Relaxed structures from a DFT study of Sb on Al's site in ScAl7N8 (Cm)

They can include metastable forms and reference structures, such as a clean host or a free molecule. Learned potentials proposed many of the starting structures, and made any amorphous part.

A periodic cell (Al27N32SbSc4, charge +2), relaxed in r2SCAN:
64
Lattice="-5.0116 6.3218 5.4805 5.0116 6.3218 -5.4805 -5.0257 6.3218 -5.484" pbc="T T T"
Al 0.034 10.98 -8.237
N -0.646 9.476 -7.417
Al -2.524 9.473 -7.337
Al -2.536 12.612 -7.288
N -0.576 12.571 -7.259
Al -2.611 15.829 -7.302
N -2.959 6.327 -5.487
Al 0.03 6.321 -5.46
Al -4.972 9.532 -5.514
N -3.039 9.477 -5.469
Sc -0.005 9.493 -5.494
N 2.062 9.489 -5.491
N -2.969 12.642 -5.47
Sc -5.037 12.653 -5.46
N -3.043 15.812 -5.451
Al -4.989 15.799 -5.439
Al -2.414 7.887 -4.606
Al 2.462 7.911 -4.57
N -5.654 8.004 -4.588
N -0.554 7.816 -4.489
N -5.601 10.957 -4.488
Al -2.474 11.075 -4.537
N -0.597 11.148 -4.496
Al -2.476 14.211 -4.533
N -5.61 14.324 -4.485
N -5.604 17.307 -4.499
N -3.086 4.735 -2.72
N 1.93 4.744 -2.73
Al 0.028 4.764 -2.733
Sb -5.006 7.92 -2.735
N -2.993 7.911 -2.728
Al 0.048 7.885 -2.73
N 1.977 7.886 -2.721
N -3.084 11.037 -2.723
Al -4.975 11.113 -2.748
Al 0.03 11.083 -2.749
Al -4.992 14.244 -2.729
N -3.087 14.24 -2.728
N -0.642 12.639 -1.965
N -0.598 6.331 -1.927
N -5.697 9.563 -1.898
Al -2.522 12.65 -1.853
Al -2.442 3.153 -1.834
N -0.528 3.165 -1.839
Al -2.456 6.266 -1.807
Al -2.383 9.538 -1.792
N -0.49 9.482 -1.82
Al -7.461 12.653 -1.84
N -5.548 12.651 -1.819
Sc 0.004 12.607 -0.064
N -3.025 6.321 0.016
N -2.949 9.485 -0.004
N -3.035 12.634 0.005
Al -4.963 6.313 0.098
Sc -5.013 9.515 0.062
Al -2.459 4.718 0.95
Al -7.488 11.086 0.948
Al -2.462 11.055 0.946
N -5.6 7.819 0.976
Al -2.46 7.921 0.95
N -5.612 11.178 1
Al -4.986 7.885 2.742
N -3.079 4.765 2.753
N -3.084 7.888 2.75

A periodic cell (Al27N32SbSc4), relaxed in r2SCAN:
64
Lattice="-5.0116 6.3218 5.4805 5.0116 6.3218 -5.4805 -5.0257 6.3218 -5.484" pbc="T T T"
Al 0.024 10.95 -8.229
N -0.64 9.429 -7.418
Al -2.516 9.467 -7.338
Al -2.532 12.571 -7.286
Al -2.656 15.878 -7.303
N -0.669 12.341 -7.224
Al 0.057 6.312 -5.46
N -3.028 9.474 -5.472
Sc 0.018 9.517 -5.5
N 2.095 9.477 -5.463
N -2.988 12.636 -5.453
Sc -5.019 6.339 -5.449
N 2.012 6.326 -5.445
Al -4.973 9.496 -5.426
Al -5 15.805 -5.439
N -3.075 15.802 -5.431
Al -2.374 7.882 -4.612
N -0.497 7.824 -4.53
Al 2.532 7.92 -4.485
N -5.597 10.987 -4.497
Al -2.476 11.072 -4.53
N -0.61 11.149 -4.463
Al -2.484 14.206 -4.529
N -5.624 14.323 -4.492
N -5.6 17.299 -4.499
N -5.582 8.014 -4.37
N -2.793 7.903 -2.797
N -3.072 4.715 -2.721
Al 0.028 4.72 -2.74
N 1.906 4.709 -2.745
Al 0.023 7.878 -2.741
N 1.947 7.882 -2.678
N -3.085 11.046 -2.709
Al 0.003 11.118 -2.726
Al -4.996 11.16 -2.742
Al -4.984 14.242 -2.741
N -3.08 14.236 -2.716
Sb -4.923 7.962 -2.394
N -0.567 6.293 -1.939
N -5.864 9.838 -1.872
N -0.635 12.66 -1.891
Al -2.428 3.144 -1.812
N -0.521 3.139 -1.787
Al -2.43 6.28 -1.847
Al -2.361 9.505 -1.82
N -0.464 9.497 -1.815
Al -7.454 12.644 -1.842
N -5.536 12.707 -1.816
Al -2.509 12.652 -1.824
Al -4.997 6.309 0.046
N -3.024 6.314 -0.01
Sc -0.014 6.337 0.007
Sc -5.03 9.474 -0.037
N -2.929 9.491 -0.023
N -7.956 12.64 -0.013
Al -2.479 7.919 0.932
Al -2.46 11.04 0.947
Al -7.468 11.071 0.938
Al -2.458 4.734 0.953
N -5.623 7.802 1.003
N -5.592 11.155 0.994
N -3.14 4.81 2.723
N -3.087 7.883 2.745
Al -4.989 7.878 2.753

A periodic cell (Al27N32SbSc4, charge -2), relaxed in r2SCAN:
64
Lattice="-5.0116 6.3218 5.4805 5.0116 6.3218 -5.4805 -5.0257 6.3218 -5.484" pbc="T T T"
Al -0.032 10.93 -8.22
N -0.662 9.312 -7.513
Al -2.509 9.486 -7.376
Al -2.571 15.806 -7.34
Al -2.53 12.504 -7.246
N -0.834 11.865 -6.865
Sc -0.142 9.691 -5.575
N 1.927 6.317 -5.469
N -2.927 6.375 -5.476
N -3.01 9.537 -5.495
N 1.92 9.581 -5.512
N -3.047 15.813 -5.457
N -3.061 12.682 -5.42
Al -4.992 15.819 -5.43
Sc -5.036 6.45 -5.274
Al -2.381 7.942 -4.593
N -0.502 7.887 -4.575
Al 2.44 7.976 -4.604
N -5.61 11.013 -4.528
Al -2.454 11.139 -4.513
Al -2.498 14.219 -4.51
N -5.615 14.316 -4.514
N -5.656 17.276 -4.491
N -0.606 11.205 -4.291
Al -0.004 4.747 -2.833
N 1.862 4.71 -2.785
Al 0.029 7.906 -2.779
N -2.761 7.981 -2.76
Al -4.987 11.075 -2.78
Al -4.976 14.158 -2.765
N -3.103 4.748 -2.749
N 1.959 7.844 -2.712
N -3.081 11.067 -2.696
N -3.078 14.23 -2.699
Al 0.05 11.12 -2.619
Sb -4.878 7.663 -2.4
N -0.59 6.311 -2.013
N -5.739 9.6 -2.017
N -0.562 3.225 -1.893
N -5.565 12.62 -1.859
Al -2.472 3.18 -1.811
Al -2.447 6.311 -1.846
Al -2.357 9.533 -1.806
N -0.452 9.487 -1.782
Al -7.476 12.658 -1.827
Al -2.472 12.656 -1.796
N -0.596 12.656 -1.806
Al 0.035 3.248 -0.066
Sc -5.029 9.372 -0.085
N -2.984 6.321 0.024
Sc -0.066 6.346 -0.046
N -2.943 9.485 -0.017
Al -5.003 12.655 -0.021
Al -5.003 6.328 0.081
N -0.801 1.851 0.626
Al -2.47 7.926 0.943
Al -7.477 11.098 0.916
N -5.612 11.143 0.899
Al -2.498 11.057 0.923
Al -2.477 4.729 0.953
N -5.653 7.801 1.068
N -3.112 7.884 2.747
N -3.079 4.775 2.77
Al -5.022 7.887 2.806

A periodic cell (Al27N32SbSc4, charge -4), relaxed in r2SCAN:
64
Lattice="-5.0116 6.3218 5.4805 5.0116 6.3218 -5.4805 -5.0257 6.3218 -5.484" pbc="T T T"
Al 0.026 10.888 -8.222
N -0.63 9.258 -7.551
Al -2.458 9.51 -7.38
Al -2.591 15.785 -7.381
Al -2.403 12.612 -7.304
N -0.724 11.621 -6.727
Sc -0.092 9.706 -5.613
N -2.924 6.352 -5.487
N -3.006 9.536 -5.515
Al -4.977 9.559 -5.529
N 1.98 9.585 -5.539
N -2.989 12.675 -5.452
N -3.015 15.793 -5.458
Al -4.955 15.805 -5.428
Al 0.027 12.583 -5.335
Sc -5.03 6.438 -5.194
N -0.478 7.866 -4.712
Al -2.341 7.944 -4.631
N -5.58 11.04 -4.558
Al 2.409 7.988 -4.549
Al -2.422 11.124 -4.53
Al -2.447 14.202 -4.528
N -5.591 14.285 -4.547
N -5.639 17.233 -4.485
N -0.595 11.154 -4.221
N -3.054 4.697 -2.784
Al 0.035 4.746 -2.838
N 1.915 4.74 -2.781
Al -0.248 7.941 -2.818
N 1.708 7.938 -2.766
N -2.396 8.033 -2.811
Al -4.976 11.071 -2.797
Al -4.943 14.126 -2.798
N -3.073 11.091 -2.712
N -3.044 14.214 -2.717
Al 0.077 11.135 -2.567
Sb -5.214 7.399 -2.352
N -0.632 6.244 -2.016
N -5.769 9.671 -2.02
N -0.518 3.205 -1.881
Al -2.545 6.377 -1.914
N -5.537 12.617 -1.882
Al -2.428 3.176 -1.834
Al -2.341 9.552 -1.823
Al -7.442 12.66 -1.834
Al -2.435 12.654 -1.803
N -0.56 12.691 -1.762
N -0.449 9.574 -1.712
Sc -5.048 9.319 -0.179
Sc -0.002 6.343 -0.119
Al -4.959 12.632 -0.054
N -2.992 6.328 0.026
N -2.961 9.475 -0.031
N -3.035 12.631 0.003
N -0.775 1.87 0.75
Al -2.447 4.745 0.937
Al -2.452 7.921 0.925
Al -2.479 11.038 0.918
Al -7.43 11.078 0.899
N -5.56 11.107 0.875
N -5.609 7.771 1.095
N -3.074 7.896 2.743
N -3.066 4.808 2.753
Al -4.972 7.89 2.817

A periodic cell (Al27N32SbSc4, charge -3, atomic moments summing to 0.5 μB), relaxed in r2SCAN:
64
Lattice="-5.0116 6.3218 5.4805 5.0116 6.3218 -5.4805 -5.0257 6.3218 -5.484" pbc="T T T"
Al 0.035 10.873 -8.207
N -0.633 9.257 -7.547
Al -2.466 9.5 -7.378
Al -2.625 15.789 -7.364
Al -2.394 12.607 -7.306
N -0.702 11.668 -6.746
Sc -0.087 9.698 -5.614
N -2.927 6.353 -5.491
Al -4.973 9.545 -5.514
N -3.011 9.526 -5.512
N 1.997 9.567 -5.534
N -2.982 12.672 -5.457
Al -4.956 15.806 -5.418
N -3.017 15.801 -5.448
Sc -5.023 6.399 -5.302
Al 0.039 12.552 -5.319
N -0.474 7.869 -4.704
N -5.77 8.152 -4.656
Al -2.337 7.942 -4.624
Al 2.39 7.976 -4.539
N -5.588 11.016 -4.544
Al -2.434 11.117 -4.53
Al -2.452 14.202 -4.539
N -5.593 14.286 -4.545
N -5.62 17.261 -4.474
N -0.603 11.146 -4.23
N -3.059 4.71 -2.777
Al 0.041 4.748 -2.812
N 1.919 4.735 -2.776
Al -0.247 7.939 -2.806
N 1.7 7.942 -2.759
N -2.388 8.025 -2.801
Al -4.98 11.056 -2.789
Al -4.944 14.122 -2.798
N -3.081 11.08 -2.711
N -3.042 14.219 -2.727
Al 0.077 11.126 -2.582
Sb -5.28 7.51 -2.504
N -0.623 6.243 -1.996
N -5.776 9.638 -1.986
N -0.519 3.185 -1.869
Al -2.526 6.373 -1.907
N -5.534 12.604 -1.876
Al -2.43 3.175 -1.836
Al -2.336 9.552 -1.82
Al -7.439 12.66 -1.839
Al -2.456 12.653 -1.818
N -0.577 12.697 -1.804
N -0.447 9.584 -1.704
Sc 0.005 6.332 -0.102
Sc -5.031 9.392 -0.118
N -3.008 6.334 0.013
N -2.951 9.483 -0.023
Al -4.953 12.642 -0.047
N -3.025 12.633 0.001
Al -2.451 4.744 0.932
Al -2.45 7.921 0.922
Al -2.469 11.046 0.929
Al -7.44 11.087 0.907
N -5.565 11.128 0.898
N -5.598 7.782 1.037
N -3.076 7.891 2.735
N -3.062 4.806 2.75
Al -4.971 7.892 2.782

A periodic cell (Al27N32SbSc4, charge -1, atomic moments summing to 0.5 μB), relaxed in r2SCAN:
64
Lattice="-5.0116 6.3218 5.4805 5.0116 6.3218 -5.4805 -5.0257 6.3218 -5.484" pbc="T T T"
Al -0.005 10.941 -8.204
N -0.639 9.329 -7.494
Al -2.49 9.481 -7.362
Al -2.556 15.823 -7.316
Al -2.507 12.504 -7.221
N -0.797 11.916 -6.872
Sc -0.092 9.658 -5.561
Al 0.045 6.34 -5.48
N 1.982 6.334 -5.454
N -2.919 6.362 -5.474
N -3 9.525 -5.485
N 1.99 9.541 -5.488
Al -4.965 9.568 -5.508
Al 0.006 12.601 -5.359
N -3.042 12.67 -5.406
Al -4.979 15.807 -5.42
N -3.034 15.816 -5.443
Sc -5.009 6.386 -5.34
Al -2.357 7.936 -4.597
N -0.482 7.88 -4.551
Al 2.477 7.966 -4.551
N -5.701 8.157 -4.616
N -5.609 11.014 -4.512
Al -2.447 11.122 -4.503
Al -2.481 14.216 -4.513
N -5.615 14.314 -4.505
N -5.63 17.279 -4.485
N -0.596 11.171 -4.288
Al 0.011 4.745 -2.793
N 1.88 4.708 -2.764
Al 0.054 7.903 -2.757
N -2.795 7.994 -2.772
Al -4.973 11.108 -2.764
Al -4.961 14.174 -2.759
N -3.08 4.74 -2.735
N 1.988 7.848 -2.685
N -3.071 11.074 -2.69
N -3.06 14.237 -2.703
Sb -4.916 7.74 -2.607
Al 0.06 11.112 -2.617
N -0.592 6.317 -1.994
N -5.722 9.647 -1.974
Al -2.455 6.319 -1.853
Al -2.455 3.176 -1.81
N -0.542 3.193 -1.844
Al -2.351 9.542 -1.806
N -0.445 9.485 -1.772
N -5.538 12.644 -1.833
Al -7.449 12.662 -1.826
Al -2.474 12.662 -1.807
N -0.593 12.674 -1.819
Sc -5.025 9.426 -0.065
N -3.018 6.331 0.008
Sc -0.047 6.348 -0.032
N -2.944 9.491 -0.018
Al -2.469 7.929 0.94
Al -7.463 11.095 0.934
N -5.59 11.15 0.93
Al -2.48 11.054 0.939
Al -2.471 4.739 0.957
N -5.624 7.802 1.033
N -3.093 7.884 2.747
N -3.07 4.782 2.775
Al -4.994 7.891 2.784

A periodic cell (Al27N32SbSc4, charge +1, atomic moments summing to 0.7 μB), relaxed in r2SCAN:
64
Lattice="-5.0116 6.3218 5.4805 5.0116 6.3218 -5.4805 -5.0257 6.3218 -5.484" pbc="T T T"
Al 0.034 10.958 -8.229
N -0.642 9.45 -7.413
Al -2.52 9.469 -7.33
Al -2.531 12.588 -7.282
Al -2.639 15.859 -7.297
N -0.627 12.43 -7.241
Sc -5.02 6.319 -5.481
N -2.949 6.321 -5.483
Al 0.049 6.315 -5.456
N 2 6.323 -5.45
Al -4.972 9.509 -5.453
N -3.032 9.475 -5.464
Sc 0.009 9.502 -5.489
N 2.083 9.478 -5.466
N -2.98 12.638 -5.457
Al -4.995 15.801 -5.436
N -3.063 15.806 -5.438
Al -2.393 7.884 -4.604
N -0.525 7.814 -4.504
Al 2.513 7.915 -4.514
N -5.599 10.977 -4.489
Al -2.474 11.074 -4.529
N -0.602 11.149 -4.472
Al -2.48 14.209 -4.526
N -5.618 14.323 -4.484
N -5.602 17.298 -4.494
N -5.601 8.011 -4.432
N -2.881 7.909 -2.766
N -3.073 4.723 -2.717
Al 0.03 4.734 -2.733
N 1.919 4.725 -2.732
Al 0.041 7.88 -2.731
N 1.964 7.885 -2.69
N -3.08 11.044 -2.71
Al 0.019 11.103 -2.731
Al -4.981 11.151 -2.745
Al -4.986 14.244 -2.731
N -3.08 14.237 -2.715
Sb -4.959 7.953 -2.512
N -0.579 6.308 -1.935
N -5.794 9.732 -1.896
N -0.634 12.652 -1.917
Al -2.432 3.147 -1.814
N -0.522 3.149 -1.798
Al -2.439 6.274 -1.824
Al -2.368 9.521 -1.803
N -0.474 9.49 -1.815
Al -7.459 12.653 -1.834
N -5.542 12.684 -1.813
Al -2.511 12.652 -1.829
N -3.027 6.317 0.004
Sc -0.013 6.335 0.014
Sc -5.019 9.484 0.008
N -2.936 9.487 -0.01
Al -4.983 6.307 0.072
Al -2.469 7.918 0.945
Al -7.476 11.074 0.946
Al -2.459 4.727 0.955
N -5.612 7.805 0.996
Al -2.46 11.046 0.951
N -5.597 11.157 0.995
N -3.109 4.792 2.743
Al -4.986 7.883 2.754
N -3.084 7.887 2.752

A periodic cell (Al27N32SbSc4, charge -2), relaxed in r2SCAN:
64
Lattice="-5.0116 6.3218 5.4805 5.0116 6.3218 -5.4805 -5.0257 6.3218 -5.484" pbc="T T T"
Al 0.019 11.03 -8.122
N -0.677 9.457 -7.407
Al -2.541 9.477 -7.334
Al -2.473 12.636 -7.3
N -0.573 12.63 -7.285
Al -2.544 15.805 -7.322
N 2.085 9.427 -5.459
Al -4.992 9.464 -5.476
N -3.094 9.496 -5.514
N -2.953 12.638 -5.475
N -3.036 15.811 -5.462
Sc -0.026 9.271 -5.439
Sc -5.03 12.626 -5.374
Al -4.951 15.836 -5.435
Al -2.418 11.032 -4.588
N -0.546 11.128 -4.58
Al -2.444 14.222 -4.561
N -5.606 14.376 -4.552
Al -2.615 7.922 -4.474
Al 2.655 7.914 -4.514
N -5.623 10.895 -4.53
N -5.499 8.008 -4.447
N -5.485 17.271 -4.409
N -0.902 8.183 -4.11
Al -4.997 11.005 -2.757
N -3.038 11.028 -2.785
Al 0.021 11.04 -2.807
Al -5.029 14.275 -2.797
Al 0.006 4.769 -2.658
N 1.927 4.761 -2.744
Al -5.019 7.905 -2.67
N 1.924 7.875 -2.726
N -3.084 14.216 -2.739
N -3.11 4.724 -2.641
N -3.165 7.894 -2.61
Al -0.002 7.925 -2.618
N -5.778 12.651 -2.328
N -0.532 12.648 -2.064
N -5.701 9.468 -1.945
Al -2.382 12.614 -1.919
Al -7.585 12.653 -1.918
Al -2.452 3.137 -1.801
N -0.546 3.133 -1.812
Al -2.502 6.322 -1.793
N -0.608 6.328 -1.828
Al -2.412 9.475 -1.829
N -0.503 9.556 -1.727
Sb -4.821 12.473 -0.295
Al -4.98 6.328 0.025
N -3.024 6.313 0.049
N -2.911 9.498 0.007
Sc -5.001 9.636 -0.026
N -2.432 12.626 0
Sc -0.122 12.63 -0.032
N -8.002 12.663 -0.036
Al -2.471 4.688 0.942
N -5.588 7.857 0.924
Al -2.457 7.931 0.93
Al -2.331 11.01 0.959
Al -7.586 11.105 0.988
N -5.771 11.111 1.182
N -3.118 4.707 2.727
Al -4.99 7.924 2.675
N -3.122 7.939 2.709

A periodic cell (Al27N32SbSc4, charge -3, atomic moments summing to 0.5 μB), relaxed in r2SCAN:
64
Lattice="-5.0116 6.3218 5.4805 5.0116 6.3218 -5.4805 -5.0257 6.3218 -5.484" pbc="T T T"
Al 0.026 11.022 -8.125
N -0.642 9.438 -7.406
Al -2.505 9.458 -7.33
Al -2.445 12.629 -7.301
N -0.551 12.627 -7.283
N 2.139 9.434 -5.461
Al -4.963 9.458 -5.477
N -3.076 9.496 -5.523
N -2.926 12.633 -5.476
N -3.048 15.79 -5.481
Sc 0.02 9.248 -5.447
Sc -5.003 12.622 -5.375
Al -4.949 15.825 -5.444
Al -2.388 11.017 -4.595
N -0.512 11.116 -4.597
Al -2.409 14.231 -4.58
Al -2.624 7.912 -4.482
Al 2.7 7.918 -4.522
N -5.582 10.887 -4.532
N -5.563 14.368 -4.546
N -5.45 8.012 -4.431
N -5.467 17.268 -4.414
N -0.933 8.255 -4.097
N -3.005 11.014 -2.786
Al 0.06 11.025 -2.821
Al -4.983 14.236 -2.778
N -3.036 14.224 -2.759
N 1.971 4.742 -2.732
Al 0.037 4.752 -2.681
Al -4.993 7.908 -2.655
Al 0.039 7.903 -2.656
N 1.972 7.875 -2.729
Al -4.961 11.029 -2.746
N -3.114 4.718 -2.62
N -3.144 7.877 -2.6
N -5.754 12.638 -2.362
N -0.491 12.634 -2.106
N -5.658 9.484 -1.927
Al -7.518 12.639 -1.903
Al -2.352 12.619 -1.946
Al -2.412 3.137 -1.811
N -0.509 3.113 -1.803
Al -2.476 6.308 -1.797
N -0.577 6.317 -1.848
Al -7.52 9.485 -1.832
Al -2.365 9.452 -1.843
N -0.466 9.544 -1.742
Sc -0.104 12.631 -0.052
N -2.28 12.663 -0.058
Al -4.944 6.319 0.021
N -2.986 6.302 0.05
N -2.838 9.466 0.001
Sc -4.943 9.661 -0.011
Sb -4.569 12.472 -0.041
N -7.985 12.655 -0.034
N -5.547 7.851 0.904
Al -2.406 7.911 0.941
Al -2.339 11.029 0.931
Al -2.426 4.69 0.953
Al -7.619 11.075 0.984
N -5.851 10.965 1.231
N -3.084 4.693 2.728
Al -4.954 7.915 2.662
N -3.088 7.931 2.711

A periodic cell (Al27N32SbSc4, charge -3, atomic moments summing to 0.6 μB), relaxed in r2SCAN:
64
Lattice="-5.0116 6.3218 5.4805 5.0116 6.3218 -5.4805 -5.0257 6.3218 -5.484" pbc="T T T"
Al 0.002 11.086 -8.149
N -0.694 9.535 -7.445
Al -2.54 9.487 -7.319
Al -2.483 12.658 -7.26
N -0.575 12.666 -7.268
Sc -0.04 9.276 -5.496
Al -4.942 9.404 -5.464
N 2.045 9.444 -5.452
N -3.023 9.458 -5.464
N -3.059 15.832 -5.491
Al -4.967 15.891 -5.482
N 2.525 6.345 -5.417
N -2.982 12.654 -5.442
Sc -5.083 12.664 -5.224
N -5.627 10.814 -4.599
Al -2.442 11.06 -4.565
N -0.573 11.112 -4.574
Al -2.431 14.261 -4.578
N -5.638 14.497 -4.577
Al -2.538 7.848 -4.478
Al 2.642 7.941 -4.483
N -5.507 8.003 -4.409
N -5.511 17.315 -4.435
N -0.725 7.863 -4.219
Al -5.02 10.982 -2.841
N -3.083 11.041 -2.768
Al -0.004 11.065 -2.806
N -5.81 12.644 -2.752
Al -5.01 14.33 -2.804
N -3.057 14.293 -2.791
N 1.922 4.779 -2.689
Al -4.994 7.926 -2.651
N 1.93 7.893 -2.69
Al 0.003 4.75 -2.571
N -3.143 4.763 -2.601
N -3.107 7.917 -2.624
Al 0.016 7.884 -2.59
N -0.625 12.651 -2.085
N -5.694 9.494 -1.95
Al -7.52 12.654 -1.931
Al -2.506 12.673 -1.867
Al -2.438 3.166 -1.799
Al -2.482 6.332 -1.762
Al -7.549 9.506 -1.839
Al -2.453 9.516 -1.79
N -0.547 9.55 -1.792
N -0.529 3.085 -1.747
N -0.596 6.328 -1.739
Sb -5.036 12.765 -0.563
Sc -0.177 12.667 -0.058
Al -4.98 6.331 0.034
N -2.963 9.561 0.03
Sc -5.06 9.751 0.024
N -8.066 12.641 -0.013
N -3.025 6.337 0.073
Al -2.465 4.697 0.95
N -5.568 7.869 0.892
Al -2.473 7.98 0.955
Al -7.595 11.096 1.018
Al -2.377 11.067 0.995
N -5.844 10.925 1.363
N -3.14 4.716 2.733
Al -5.019 7.921 2.672
N -3.14 7.95 2.74

A periodic cell (Al27N32SbSc4, charge -4), relaxed in r2SCAN:
64
Lattice="-5.0116 6.3218 5.4805 5.0116 6.3218 -5.4805 -5.0257 6.3218 -5.484" pbc="T T T"
Al -0.035 11.024 -8.111
N -0.677 9.426 -7.392
Al -2.538 9.446 -7.309
Al -2.489 12.627 -7.262
N -0.598 12.631 -7.26
Al -2.541 15.815 -7.3
Al -4.992 9.42 -5.483
N 2.109 9.438 -5.46
N -3.112 9.475 -5.509
N -3.108 15.794 -5.49
Al -4.998 15.856 -5.461
Sc -0.003 9.218 -5.446
N -2.982 12.631 -5.441
Sb 0.466 6.229 -5.343
Sc -5.076 12.626 -5.297
N -5.61 10.829 -4.556
Al -2.427 11.003 -4.587
N -0.549 11.107 -4.608
Al -2.442 14.251 -4.583
N -5.598 14.426 -4.558
Al -2.666 7.898 -4.474
Al 2.652 7.912 -4.516
N -5.484 7.988 -4.411
N -5.516 17.291 -4.406
N -0.995 8.277 -4.07
Al -5.008 11.028 -2.774
N -3.053 11.014 -2.777
Al 0.02 11.019 -2.832
Al -5.018 14.232 -2.786
N -3.07 14.239 -2.767
N 1.963 4.729 -2.676
Al 0.02 4.766 -2.681
Al 0.024 7.87 -2.669
N 1.966 7.883 -2.692
N -3.184 4.729 -2.595
Al -5.041 7.913 -2.629
N -3.193 7.866 -2.585
N -5.832 12.63 -2.586
N -0.53 12.631 -2.136
Al -2.397 12.631 -1.961
N -5.69 9.505 -1.909
Al -7.523 12.633 -1.933
Al -2.435 3.149 -1.817
N -0.536 3.095 -1.789
Al -2.509 6.305 -1.784
N -0.608 6.314 -1.809
Al -2.398 9.445 -1.846
N -0.503 9.547 -1.756
Sc -0.151 12.631 -0.068
N -2.298 12.678 -0.103
Al -4.97 6.319 0.029
N -2.87 9.474 -0.002
Sc -4.976 9.714 0.014
N -8.014 12.643 -0.047
N -3.008 6.305 0.066
N -5.576 7.856 0.885
Al -2.412 11.05 0.944
Al -2.444 4.685 0.963
Al -2.432 7.927 0.956
Al -7.677 11.059 0.997
N -5.959 10.833 1.316
N -3.128 4.682 2.725
Al -4.994 7.919 2.65
N -3.131 7.937 2.718

A periodic cell (Al27N32SbSc4, charge -4), relaxed in r2SCAN:
64
Lattice="-5.0116 6.3218 5.4805 5.0116 6.3218 -5.4805 -5.0257 6.3218 -5.484" pbc="T T T"
Al -0.01 11.005 -8.124
N -0.645 9.405 -7.401
Al -2.506 9.425 -7.322
Al -2.462 12.605 -7.272
N -0.57 12.61 -7.267
Al -4.966 9.402 -5.5
N 2.125 9.41 -5.465
N -3.086 9.458 -5.524
N -2.96 12.612 -5.451
Al -4.972 15.842 -5.471
N -3.076 15.776 -5.494
Sc 0.012 9.194 -5.449
Sb 0.487 6.149 -5.317
Sc -5.055 12.604 -5.293
N -5.584 10.802 -4.563
Al -2.4 10.985 -4.6
N -0.521 11.086 -4.619
Al -2.422 14.226 -4.592
N -5.566 14.412 -4.569
Al -2.644 7.882 -4.485
Al 2.685 7.887 -4.527
N -5.452 7.97 -4.424
N -5.496 17.275 -4.418
N -0.977 8.273 -4.063
Al -4.974 11.003 -2.778
N -3.022 10.993 -2.789
Al 0.055 10.999 -2.842
Al -4.99 14.216 -2.801
N -3.047 14.215 -2.775
N 1.991 4.707 -2.68
Al 0.047 4.751 -2.687
Al 0.054 7.849 -2.675
N 1.994 7.863 -2.702
N -3.152 4.702 -2.608
N -3.165 7.843 -2.596
Al -5.012 7.886 -2.644
N -5.799 12.61 -2.609
N -0.499 12.61 -2.154
Al -2.365 12.61 -1.972
Al -2.363 9.421 -1.861
N -5.658 9.477 -1.915
Al -7.492 12.615 -1.945
Al -2.42 3.121 -1.818
N -0.518 3.081 -1.812
Al -2.484 6.283 -1.791
N -0.582 6.296 -1.812
Al -7.522 9.473 -1.826
N -0.47 9.532 -1.765
N -7.98 12.631 -0.063
Sc -0.121 12.61 -0.082
N -2.25 12.677 -0.125
Al -4.945 6.301 0.021
N -2.836 9.445 -0.018
Sc -4.939 9.69 0.003
N -2.983 6.281 0.06
N -5.555 7.843 0.88
Al -2.397 7.905 0.945
Al -2.406 11.044 0.924
Al -2.416 4.661 0.956
Al -7.662 11.048 0.982
N -5.926 10.886 1.283
Al -4.963 7.898 2.641
N -3.094 4.66 2.717
N -3.102 7.917 2.705
